Relaxed structures: Pnma GdAlO3(001) on C2/c Ta2O5(100)

2 cells of GdAlO3(001) on 3 of Ta2O5(100), with [100] along [001]; the film is strained by +4.4% and −2.0% in the plane and −0.4% along its normal. The learned potential PET-MAD placed the film on the substrate, for up to three pairs of terminations. DFT then relaxed up to 6 Å on each side of the interface, with the rest of the substrate held and the rest of the film rigid, and the same atoms of each slab alone.

The interface (28 Al, 28 Gd, 174 O and 36 Ta atoms), relaxed in r2SCAN+rVV10:
266
Lattice="0 5.5109 0 -14.5134 0 0 0 0 50.4" pbc="T T F"
O -9.824 2.388 7.066
O -4.986 2.388 7.066
O -0.148 2.388 7.066
O -14.376 5.141 7.067
O -9.538 5.141 7.067
O -4.7 5.141 7.067
Ta -10.759 0.892 7.873
Ta -5.921 0.892 7.873
Ta -1.083 0.892 7.873
O -12.244 2.119 7.88
O -7.406 2.119 7.88
O -2.568 2.119 7.88
Ta -13.44 3.646 7.874
Ta -8.602 3.646 7.874
Ta -3.764 3.646 7.874
O -11.958 4.876 7.879
O -7.12 4.876 7.879
O -2.282 4.876 7.879
O -10.171 0.986 9.668
O -5.333 0.986 9.668
O -0.495 0.986 9.668
O -14.022 3.737 9.67
O -9.184 3.737 9.67
O -4.346 3.737 9.67
O -12.374 0.108 11.008
O -7.536 0.108 11.008
O -2.699 0.108 11.008
O -11.815 2.864 11.007
O -6.977 2.864 11.007
O -2.139 2.864 11.007
Ta -10.869 1.339 11.402
Ta -6.031 1.339 11.402
Ta -1.193 1.339 11.402
Ta -13.318 4.095 11.402
Ta -8.48 4.095 11.402
Ta -3.643 4.095 11.402
O -14.166 2.291 12.216
O -9.328 2.291 12.216
O -4.49 2.291 12.216
O -10.023 5.046 12.216
O -5.186 5.046 12.216
O -0.348 5.046 12.216
O -11.747 1.221 13.321
O -6.909 1.221 13.321
O -2.071 1.221 13.321
O -12.442 3.976 13.321
O -7.604 3.976 13.321
O -2.767 3.976 13.321
Ta -13.282 2.188 14.138
Ta -8.444 2.188 14.138
Ta -3.607 2.188 14.138
Ta -10.907 4.943 14.138
Ta -6.069 4.943 14.138
Ta -1.231 4.943 14.138
O -14.24 0.659 14.523
O -9.402 0.659 14.523
O -4.565 0.659 14.523
O -9.949 3.414 14.523
O -5.111 3.414 14.523
O -0.273 3.414 14.523
O -12.554 2.548 15.868
O -7.716 2.548 15.868
O -2.879 2.548 15.868
O -11.635 5.304 15.868
O -6.797 5.304 15.868
O -1.959 5.304 15.868
O -9.949 1.682 17.214
O -5.111 1.682 17.214
O -0.273 1.682 17.214
O -14.24 4.437 17.214
O -9.402 4.437 17.214
O -4.565 4.437 17.214
Ta -10.907 0.153 17.599
Ta -6.069 0.153 17.599
Ta -1.231 0.153 17.599
Ta -13.282 2.908 17.599
Ta -8.444 2.908 17.599
Ta -3.607 2.908 17.599
O -12.442 1.12 18.416
O -7.604 1.12 18.416
O -2.767 1.12 18.416
O -11.747 3.876 18.416
O -6.909 3.876 18.416
O -2.071 3.876 18.416
O -10.041 0.065 19.531
O -5.2 0.06 19.521
O -0.354 0.063 19.527
O -14.151 2.814 19.529
O -9.33 2.797 19.534
O -4.486 2.806 19.551
Ta -3.643 0.997 20.336
Ta -10.903 3.771 20.272
Ta -6.046 3.788 20.327
Ta -1.209 3.759 20.288
Ta -13.356 1.03 20.423
Ta -8.506 1.026 20.392
O -11.807 2.233 20.732
O -2.1 2.214 20.71
O -2.739 4.933 20.65
O -12.396 4.99 20.747
O -7.583 4.973 20.664
O -6.974 2.248 20.759
O -10.128 4.122 21.999
O -4.112 1.167 22.126
O -14.007 1.421 22.134
O -5.474 4.335 22.073
O -0.61 4.277 22.055
O -9.064 1.185 22.186
O -12.008 0.333 23.533
O -2.914 3.187 23.641
O -5.661 2.25 23.682
O -12.58 3.298 23.71
Ta -10.912 4.207 23.676
O -7.938 3.199 23.79
Ta -6.257 4.043 23.789
Ta -1.249 4.305 23.791
Ta -13.345 1.561 24.029
Ta -3.887 1.683 23.962
Ta -8.719 1.474 24.096
O -7.223 0.173 24.268
O -10.313 2.477 24.326
O -2.72 0.16 24.358
O -0.459 2.812 24.478
O -14.495 5.495 24.625
O -9.861 5.313 24.858
O -5.279 4.296 25.425
O -4.715 1.54 25.849
O -12.622 1.599 25.938
O -8.408 1.656 26.071
O -1.296 1.345 26.462
O -3.014 3.414 26.645
Gd -3.097 0.159 26.724
Gd -6.648 0.195 26.833
Gd -10.446 0.723 26.93
O -10.503 3.083 26.853
Al -4.87 3.116 26.901
Gd -14.139 0.146 27.072
Al -1.398 2.901 27.244
Al -12.293 3.048 27.155
Al -8.668 3.126 27.16
O -14.102 3.363 27.311
O -6.829 3.365 27.252
O -8.866 4.857 27.925
O -12.024 4.82 27.974
O -4.761 4.832 28.067
O -1.578 4.775 28.207
O -4.742 2.115 28.479
O -12.052 2.027 28.608
O -8.899 2.087 28.63
O -1.615 2.155 28.852
O -6.803 0.598 29.128
O -14.075 0.574 29.305
Gd -10.455 3.538 29.544
Al -12.264 0.462 29.633
Al -8.595 0.473 29.591
Al -4.983 0.507 29.554
Gd -6.772 2.922 29.622
Gd -3.234 3.551 29.572
Al -1.395 0.462 29.677
Gd -14.109 2.892 29.77
O -10.435 0.315 29.953
O -3.205 0.336 30.042
O -8.328 4.356 30.641
O -12.519 4.356 30.684
O -5.311 4.375 30.702
O -1.065 4.374 30.758
O -5.314 1.632 31.097
O -12.534 1.603 31.161
O -8.309 1.582 31.152
O -1.047 1.577 31.24
O -10.424 3.082 31.8
O -3.167 3.082 31.8
Gd -14.055 0.132 32.159
Gd -6.798 0.132 32.159
Al -12.249 3.215 32.218
Al -8.62 3.215 32.216
Al -4.993 3.215 32.218
Al -1.363 3.215 32.216
Gd -10.444 0.788 32.278
Gd -3.187 0.788 32.278
O -14.074 3.348 32.635
O -6.818 3.348 32.635
O -11.947 4.806 33.313
O -4.69 4.806 33.313
O -8.95 4.874 33.281
O -1.693 4.874 33.281
O -11.948 2.051 33.719
O -4.691 2.051 33.719
O -8.948 2.119 33.751
O -1.692 2.119 33.751
O -14.074 0.59 34.397
O -6.818 0.59 34.397
Al -12.249 0.458 34.815
Al -8.621 0.46 34.815
Al -4.993 0.458 34.815
Al -1.364 0.46 34.815
Gd -10.442 3.543 34.754
Gd -3.185 3.543 34.754
Gd -14.053 2.887 34.872
Gd -6.797 2.887 34.872
O -10.423 0.327 35.231
O -3.166 0.327 35.231
O -8.293 4.311 35.876
O -1.036 4.311 35.876
O -12.551 4.38 35.909
O -5.294 4.38 35.909
O -12.552 1.624 36.315
O -8.292 1.557 36.347
O -5.295 1.624 36.315
O -1.035 1.557 36.347
O -10.424 3.082 36.993
O -3.167 3.082 36.993
Gd -14.055 0.132 37.351
Gd -6.798 0.132 37.351
Al -12.249 3.215 37.41
Al -8.62 3.215 37.408
Al -4.993 3.215 37.41
Al -1.363 3.215 37.408
Gd -10.444 0.788 37.47
Gd -3.187 0.788 37.47
O -14.074 3.348 37.827
O -6.818 3.348 37.827
O -11.919 4.858 38.435
O -8.954 4.865 38.423
O -4.663 4.858 38.435
O -1.697 4.865 38.423
O -11.926 2.076 38.921
O -8.952 2.08 38.932
O -4.669 2.076 38.921
O -1.695 2.08 38.932
O -14.065 0.605 39.567
O -6.808 0.605 39.567
Gd -10.437 3.544 39.879
Gd -3.18 3.544 39.879
Al -12.247 0.464 39.986
Al -8.628 0.466 39.981
Al -4.99 0.464 39.986
Al -1.371 0.466 39.981
Gd -14.068 2.846 40.097
Gd -6.811 2.846 40.097
O -10.437 0.299 40.415
O -3.18 0.299 40.415
O -12.518 4.315 40.91
O -8.36 4.314 40.908
O -5.261 4.315 40.91
O -1.103 4.314 40.908
O -12.528 1.613 41.543
O -8.346 1.614 41.548
O -5.271 1.613 41.543
O -1.09 1.614 41.548
O -10.438 2.967 42.434
O -3.182 2.967 42.434
Al -12.271 3.406 42.485
Al -8.602 3.404 42.484
Al -5.015 3.406 42.485
Al -1.345 3.404 42.484
Gd -14.065 0.155 42.587
Gd -6.808 0.155 42.587
Gd -10.436 0.643 42.611
Gd -3.179 0.643 42.611
O -14.065 3.292 42.855
O -6.808 3.292 42.855
O -12.099 4.989 43.41
O -8.772 4.987 43.41
O -4.842 4.989 43.41
O -1.516 4.987 43.41

The strained slab of Pnma GdAlO3(001) alone (28 Al, 28 Gd and 84 O atoms), relaxed in r2SCAN+rVV10:
140
Lattice="0 5.5109 0 -14.5134 0 0 0 0 30.24" pbc="T T F"
O -5.047 1.345 6.442
O -1.308 1.348 6.446
O -12.398 1.414 6.47
O -8.47 1.417 6.471
O -3.178 3.409 6.834
Gd -3.178 0.217 6.989
O -10.434 3.147 7.052
Gd -14.072 0.232 7.316
Gd -6.798 0.232 7.316
Gd -10.433 0.716 7.349
Al -4.913 2.89 7.355
Al -1.441 2.893 7.36
Al -12.241 2.984 7.397
Al -8.627 2.986 7.398
O -14.113 3.391 7.407
O -6.753 3.391 7.406
O -12.039 4.748 8.377
O -8.829 4.748 8.372
O -4.721 4.808 8.434
O -1.634 4.806 8.431
O -11.997 2.07 8.961
O -8.867 2.071 8.964
O -4.728 2.13 8.963
O -1.622 2.13 8.968
O -14.074 0.611 9.53
O -6.792 0.612 9.531
Gd -10.432 3.55 9.836
Al -4.962 0.493 9.924
Al -1.39 0.49 9.931
Gd -3.176 3.575 9.888
Al -12.266 0.463 9.952
Al -8.599 0.463 9.96
Gd -14.086 2.941 10.007
Gd -6.781 2.943 10.005
O -10.434 0.333 10.286
O -3.177 0.359 10.375
O -12.55 4.386 11.025
O -8.311 4.383 11.015
O -5.296 4.393 11.041
O -1.052 4.389 11.031
O -12.56 1.618 11.473
O -8.309 1.611 11.485
O -5.315 1.637 11.467
O -1.039 1.629 11.479
O -10.424 3.105 12.125
O -3.167 3.105 12.125
Gd -14.055 0.155 12.483
Gd -6.799 0.155 12.483
Al -12.25 3.238 12.542
Al -8.621 3.238 12.541
Al -4.993 3.238 12.542
Al -1.364 3.238 12.541
Gd -10.444 0.811 12.602
Gd -3.187 0.811 12.602
O -14.075 3.372 12.959
O -6.818 3.372 12.959
O -11.947 4.83 13.637
O -4.69 4.83 13.637
O -8.95 4.897 13.605
O -1.693 4.897 13.605
O -11.948 2.074 14.043
O -4.692 2.074 14.043
O -8.949 2.143 14.075
O -1.692 2.143 14.075
O -14.075 0.614 14.721
O -6.818 0.614 14.721
Al -12.25 0.482 15.139
Al -8.621 0.484 15.139
Al -4.993 0.482 15.139
Al -1.365 0.484 15.139
Gd -10.442 3.566 15.078
Gd -3.186 3.566 15.078
Gd -14.054 2.91 15.196
Gd -6.797 2.91 15.196
O -10.424 0.351 15.555
O -3.167 0.351 15.555
O -8.293 4.335 16.2
O -1.036 4.335 16.2
O -12.551 4.403 16.233
O -5.295 4.403 16.233
O -12.552 1.648 16.639
O -5.295 1.648 16.639
O -8.292 1.58 16.671
O -1.036 1.58 16.671
O -10.424 3.105 17.317
O -3.167 3.105 17.317
Gd -14.055 0.155 17.675
Gd -6.799 0.155 17.675
Al -12.25 3.238 17.734
Al -8.621 3.238 17.733
Al -4.993 3.238 17.734
Al -1.364 3.238 17.733
Gd -10.444 0.811 17.794
Gd -3.187 0.811 17.794
O -14.075 3.372 18.151
O -6.818 3.372 18.151
O -8.954 4.888 18.747
O -1.697 4.888 18.747
O -11.92 4.881 18.759
O -4.663 4.881 18.759
O -11.927 2.1 19.245
O -4.67 2.1 19.245
O -8.953 2.103 19.257
O -1.696 2.103 19.257
O -14.066 0.628 19.891
O -6.809 0.628 19.891
Gd -10.437 3.568 20.203
Gd -3.18 3.568 20.203
Al -12.247 0.488 20.311
Al -8.629 0.489 20.305
Al -4.991 0.488 20.311
Al -1.372 0.489 20.305
Gd -14.069 2.87 20.421
Gd -6.812 2.87 20.421
O -10.438 0.323 20.74
O -3.181 0.323 20.74
O -12.518 4.338 21.234
O -8.36 4.337 21.232
O -5.261 4.338 21.234
O -1.103 4.337 21.232
O -12.528 1.637 21.867
O -8.347 1.637 21.872
O -5.272 1.637 21.867
O -1.09 1.637 21.872
O -10.439 2.99 22.758
O -3.182 2.99 22.758
Al -12.272 3.429 22.809
Al -8.603 3.427 22.809
Al -5.015 3.429 22.809
Al -1.346 3.427 22.809
Gd -14.066 0.179 22.912
Gd -6.809 0.179 22.912
Gd -10.436 0.666 22.935
Gd -3.179 0.666 22.935
O -14.066 3.316 23.179
O -6.809 3.316 23.179
O -12.099 5.013 23.735
O -8.773 5.011 23.734
O -4.842 5.013 23.735
O -1.516 5.011 23.734

The interface (28 Al, 28 Gd, 174 O and 36 Ta atoms), relaxed in r2SCAN+rVV10:
266
Lattice="0 5.5109 0 -14.5134 0 0 0 0 50.4" pbc="T T F"
O -9.824 2.388 6.904
O -4.986 2.388 6.904
O -0.148 2.388 6.904
O -14.376 5.141 6.906
O -9.538 5.141 6.906
O -4.7 5.141 6.906
Ta -10.759 0.892 7.712
Ta -5.921 0.892 7.712
Ta -1.083 0.892 7.712
O -12.244 2.119 7.719
O -7.406 2.119 7.719
O -2.568 2.119 7.719
Ta -13.44 3.646 7.713
Ta -8.602 3.646 7.713
Ta -3.764 3.646 7.713
O -11.958 4.876 7.718
O -7.12 4.876 7.718
O -2.282 4.876 7.718
O -10.171 0.986 9.507
O -5.333 0.986 9.507
O -0.495 0.986 9.507
O -14.022 3.737 9.509
O -9.184 3.737 9.509
O -4.346 3.737 9.509
O -12.374 0.108 10.846
O -7.536 0.108 10.846
O -2.699 0.108 10.846
O -11.815 2.864 10.846
O -6.977 2.864 10.846
O -2.139 2.864 10.846
Ta -10.869 1.339 11.24
Ta -6.031 1.339 11.24
Ta -1.193 1.339 11.24
Ta -13.318 4.095 11.241
Ta -8.48 4.095 11.241
Ta -3.643 4.095 11.241
O -14.166 2.291 12.055
O -9.328 2.291 12.055
O -4.49 2.291 12.055
O -10.023 5.046 12.055
O -5.186 5.046 12.055
O -0.348 5.046 12.055
O -11.747 1.221 13.159
O -6.909 1.221 13.159
O -2.071 1.221 13.159
O -12.442 3.976 13.159
O -7.604 3.976 13.159
O -2.767 3.976 13.159
Ta -13.282 2.188 13.976
Ta -8.444 2.188 13.976
Ta -3.607 2.188 13.976
Ta -10.907 4.943 13.976
Ta -6.069 4.943 13.976
Ta -1.231 4.943 13.976
O -14.24 0.659 14.362
O -9.402 0.659 14.362
O -4.565 0.659 14.362
O -9.949 3.414 14.362
O -5.111 3.414 14.362
O -0.273 3.414 14.362
O -12.554 2.548 15.707
O -7.716 2.548 15.707
O -2.879 2.548 15.707
O -11.635 5.304 15.707
O -6.797 5.304 15.707
O -1.959 5.304 15.707
O -9.949 1.682 17.052
O -5.111 1.682 17.052
O -0.273 1.682 17.052
O -14.24 4.437 17.052
O -9.402 4.437 17.052
O -4.565 4.437 17.052
Ta -10.907 0.153 17.438
Ta -6.069 0.153 17.438
Ta -1.231 0.153 17.438
Ta -13.282 2.908 17.438
Ta -8.444 2.908 17.438
Ta -3.607 2.908 17.438
O -12.442 1.12 18.255
O -7.604 1.12 18.255
O -2.767 1.12 18.255
O -11.747 3.876 18.255
O -6.909 3.876 18.255
O -2.071 3.876 18.255
O -5.185 0.049 19.348
O -10.009 0.064 19.391
O -0.358 0.062 19.39
O -14.148 2.807 19.391
O -9.298 2.811 19.363
O -4.484 2.818 19.358
Ta -3.591 1.004 20.109
Ta -6.032 3.782 20.132
Ta -13.316 1.028 20.239
Ta -8.49 1.046 20.206
Ta -10.878 3.766 20.166
Ta -1.152 3.785 20.232
O -11.757 2.183 20.512
O -6.937 2.241 20.511
O -2.126 2.219 20.548
O -12.397 4.973 20.567
O -7.521 5.023 20.594
O -2.724 4.969 20.559
O -4.4 1.264 21.845
O -10.258 3.998 21.896
O -5.337 3.982 21.942
O -13.816 1.448 22.021
O -9.012 1.573 21.991
O -0.571 4.144 21.956
O -2.481 2.892 23.173
O -6.62 0.497 23.35
Ta -3.681 1.446 23.532
O -8.863 5.021 23.642
O -11.574 0.399 23.658
Ta -8.268 1.238 23.718
Ta -5.824 4.238 23.705
O -2.147 0.352 23.825
Ta -10.675 4.34 23.756
Ta -13.281 1.405 23.896
Ta -1.219 4.167 23.855
O -11.916 2.942 23.982
O -7.287 3.04 24.218
O -14.095 5.245 24.2
O -0.149 2.619 24.523
O -4.638 2.823 24.458
O -4.563 5.407 24.519
O -9.218 1.435 25.488
O -10.013 4.12 25.596
O -2.073 3.875 25.702
O -12.878 1.466 25.911
O -5.754 1.772 26.338
O -7.417 5.164 26.391
Gd -7.622 2.864 26.619
O -0.335 0.123 26.754
Gd -11.105 2.554 26.804
Al -9.309 5.453 26.776
Gd -0.323 2.479 26.854
Gd -4.058 3.007 26.905
Al -2.049 5.218 27.025
Al -13.024 0.059 27.058
Al -5.796 0.189 27.089
O -3.906 5.361 27.192
O -11.162 0.176 27.256
O -13.153 3.825 27.746
O -5.932 3.898 28.005
O -9.121 4.002 28.062
O -8.985 1.259 28.197
O -1.79 3.881 28.176
O -1.924 1.192 28.299
O -13.255 1.106 28.548
O -5.966 0.996 28.71
O -11.146 2.583 29.098
O -3.925 2.607 29.161
Gd -11.111 0.241 29.544
Al -12.945 2.687 29.537
Al -9.318 2.728 29.457
Al -2.1 2.705 29.537
Gd -7.582 5.183 29.475
Gd -0.308 5.189 29.476
Gd -3.927 0.264 29.597
Al -5.739 2.709 29.558
O -0.244 2.838 29.901
O -7.534 2.869 29.935
O -12.677 4.34 30.539
O -9.653 4.305 30.64
O -5.411 4.324 30.629
O -2.371 4.315 30.65
O -9.624 1.523 30.964
O -2.357 1.538 31.005
O -12.646 1.586 31.078
O -5.397 1.601 31.123
O -7.509 0.093 31.706
O -0.252 0.093 31.706
Gd -11.14 3.043 32.064
Gd -3.883 3.043 32.064
Al -12.962 5.471 32.122
Al -9.335 5.471 32.123
Al -5.706 5.471 32.122
Al -2.078 5.471 32.123
Gd -7.529 2.388 32.183
Gd -0.272 2.388 32.183
O -11.16 5.338 32.54
O -3.903 5.338 32.54
O -13.292 3.812 33.186
O -6.035 3.812 33.186
O -9.032 3.88 33.219
O -1.775 3.88 33.219
O -9.033 1.124 33.624
O -1.776 1.124 33.624
O -13.291 1.056 33.657
O -6.034 1.056 33.657
O -11.16 2.585 34.302
O -3.903 2.585 34.302
Al -12.963 2.715 34.72
Al -9.335 2.717 34.72
Al -5.706 2.715 34.72
Al -2.078 2.717 34.72
Gd -7.527 5.143 34.659
Gd -0.271 5.143 34.659
Gd -11.139 0.288 34.777
Gd -3.882 0.288 34.777
O -7.508 2.848 35.136
O -0.252 2.848 35.136
O -9.636 4.306 35.814
O -2.379 4.306 35.814
O -12.635 4.375 35.781
O -5.378 4.375 35.781
O -9.637 1.551 36.22
O -2.38 1.551 36.22
O -12.634 1.618 36.252
O -5.377 1.618 36.252
O -7.509 0.093 36.898
O -0.252 0.093 36.898
Gd -11.14 3.043 37.256
Gd -3.883 3.043 37.256
Al -12.962 5.471 37.314
Al -9.335 5.471 37.315
Al -5.706 5.471 37.314
Al -2.078 5.471 37.315
Gd -7.529 2.388 37.375
Gd -0.272 2.388 37.375
O -11.16 5.338 37.732
O -3.903 5.338 37.732
O -13.301 3.835 38.344
O -6.045 3.835 38.344
O -9.015 3.849 38.378
O -1.759 3.849 38.378
O -8.998 1.1 38.784
O -1.741 1.1 38.784
O -13.291 1.077 38.898
O -6.034 1.077 38.898
O -11.187 2.574 39.428
O -3.93 2.574 39.428
Al -12.96 2.746 39.855
Al -9.347 2.724 39.876
Al -5.703 2.746 39.855
Al -2.09 2.724 39.876
Gd -7.569 5.164 39.903
Gd -0.312 5.164 39.903
Gd -11.131 0.262 39.961
Gd -3.874 0.262 39.961
O -7.491 2.847 40.343
O -0.234 2.847 40.343
O -12.693 4.387 40.893
O -5.437 4.387 40.893
O -9.605 4.246 40.978
O -2.349 4.246 40.978
O -9.732 1.518 41.186
O -2.476 1.518 41.186
O -12.634 1.563 41.675
O -5.377 1.563 41.675
O -7.548 0.159 42.367
O -0.291 0.159 42.367
Gd -10.976 3.082 42.547
Gd -3.72 3.082 42.547
Al -12.838 5.338 42.477
Al -5.581 5.338 42.477
Al -9.362 0.528 42.608
Al -2.106 0.528 42.608
Gd -7.297 2.634 42.562
Gd -0.04 2.634 42.562
O -10.976 5.343 42.942
O -3.719 5.343 42.942
O -13.009 3.813 43.442
O -5.752 3.813 43.442
O -9.206 2.088 43.557
O -1.95 2.088 43.557

The strained slab of Pnma GdAlO3(001) alone (28 Al, 28 Gd and 84 O atoms), relaxed in r2SCAN+rVV10:
140
Lattice="0 5.5109 0 -14.5134 0 0 0 0 30.72" pbc="T T F"
O -9.465 3.407 6.491
O -2.208 3.407 6.491
O -12.951 1.639 6.551
O -5.694 1.639 6.551
O -7.694 0.106 7.139
O -0.437 0.106 7.139
Al -9.329 4.954 7.41
Al -2.072 4.954 7.41
Al -13.077 0.129 7.533
Al -5.82 0.13 7.533
Gd -7.652 2.428 7.501
Gd -0.395 2.428 7.501
Gd -11.306 2.657 7.518
Gd -4.05 2.657 7.518
O -11.09 5.488 7.638
O -3.833 5.488 7.638
O -13.217 3.933 8.348
O -5.961 3.933 8.348
O -9.044 4.057 8.908
O -1.787 4.057 8.908
O -9.076 1.325 9.017
O -1.819 1.325 9.017
O -13.195 1.117 9.115
O -5.938 1.118 9.116
O -11.179 2.641 9.785
O -3.922 2.641 9.785
Gd -11.061 0.244 10.115
Gd -3.804 0.244 10.115
Gd -7.527 5.263 10.094
Gd -0.27 5.263 10.094
Al -12.955 2.713 10.228
Al -5.698 2.713 10.228
Al -9.328 2.768 10.188
Al -2.071 2.768 10.188
O -7.479 2.893 10.567
O -0.223 2.893 10.567
O -12.65 4.38 11.18
O -5.394 4.38 11.18
O -9.648 4.337 11.322
O -2.392 4.337 11.322
O -12.656 1.602 11.714
O -9.625 1.573 11.656
O -5.399 1.602 11.714
O -2.368 1.573 11.656
O -7.506 0.117 12.348
O -0.249 0.117 12.348
Gd -11.137 3.067 12.706
Gd -3.881 3.067 12.706
Gd -7.526 2.411 12.825
Gd -0.27 2.411 12.825
Al -12.96 5.495 12.764
Al -9.332 5.495 12.765
Al -5.703 5.495 12.764
Al -2.075 5.495 12.765
O -11.157 5.362 13.182
O -3.9 5.362 13.182
O -13.289 3.836 13.828
O -6.032 3.836 13.828
O -9.029 3.904 13.861
O -1.773 3.904 13.861
O -13.288 1.08 14.299
O -9.03 1.148 14.266
O -6.031 1.08 14.299
O -1.774 1.148 14.266
O -11.157 2.609 14.944
O -3.9 2.609 14.944
Gd -7.525 5.167 15.302
Gd -0.268 5.167 15.302
Gd -11.136 0.312 15.419
Gd -3.88 0.312 15.419
Al -12.96 2.739 15.363
Al -9.332 2.741 15.362
Al -5.704 2.739 15.363
Al -2.075 2.741 15.362
O -7.506 2.872 15.779
O -0.249 2.872 15.779
O -12.632 4.399 16.423
O -5.375 4.399 16.423
O -9.633 4.33 16.456
O -2.377 4.33 16.456
O -12.631 1.642 16.894
O -9.634 1.575 16.862
O -5.375 1.642 16.894
O -2.378 1.575 16.862
O -7.506 0.117 17.54
O -0.249 0.117 17.54
Gd -11.137 3.067 17.898
Gd -3.881 3.067 17.898
Gd -7.526 2.411 18.017
Gd -0.27 2.411 18.017
Al -12.96 5.495 17.956
Al -9.332 5.495 17.957
Al -5.703 5.495 17.956
Al -2.075 5.495 17.957
O -11.157 5.362 18.374
O -3.9 5.362 18.374
O -13.299 3.859 18.986
O -9.013 3.873 19.02
O -6.042 3.859 18.986
O -1.756 3.873 19.02
O -8.995 1.123 19.426
O -1.738 1.123 19.426
O -13.288 1.101 19.541
O -6.032 1.101 19.541
O -11.184 2.598 20.07
O -3.928 2.598 20.07
Al -9.344 2.748 20.518
Al -2.087 2.748 20.518
Al -12.957 2.77 20.497
Al -5.7 2.77 20.497
Gd -7.566 5.188 20.545
Gd -0.309 5.188 20.545
Gd -11.128 0.286 20.604
Gd -3.871 0.286 20.604
O -7.488 2.871 20.985
O -0.231 2.871 20.985
O -12.691 4.411 21.535
O -5.434 4.411 21.535
O -9.603 4.27 21.62
O -2.346 4.27 21.62
O -9.73 1.542 21.828
O -2.473 1.542 21.828
O -12.631 1.587 22.318
O -5.374 1.587 22.318
O -7.545 0.183 23.009
O -0.288 0.183 23.009
Al -12.835 5.362 23.119
Al -5.579 5.362 23.119
Al -9.36 0.552 23.25
Al -2.103 0.552 23.25
Gd -7.294 2.658 23.204
Gd -0.037 2.658 23.204
Gd -10.973 3.106 23.19
Gd -3.717 3.106 23.19
O -10.973 5.367 23.584
O -3.717 5.367 23.584
O -13.006 3.837 24.084
O -5.749 3.837 24.084
O -9.204 2.112 24.199
O -1.947 2.112 24.199
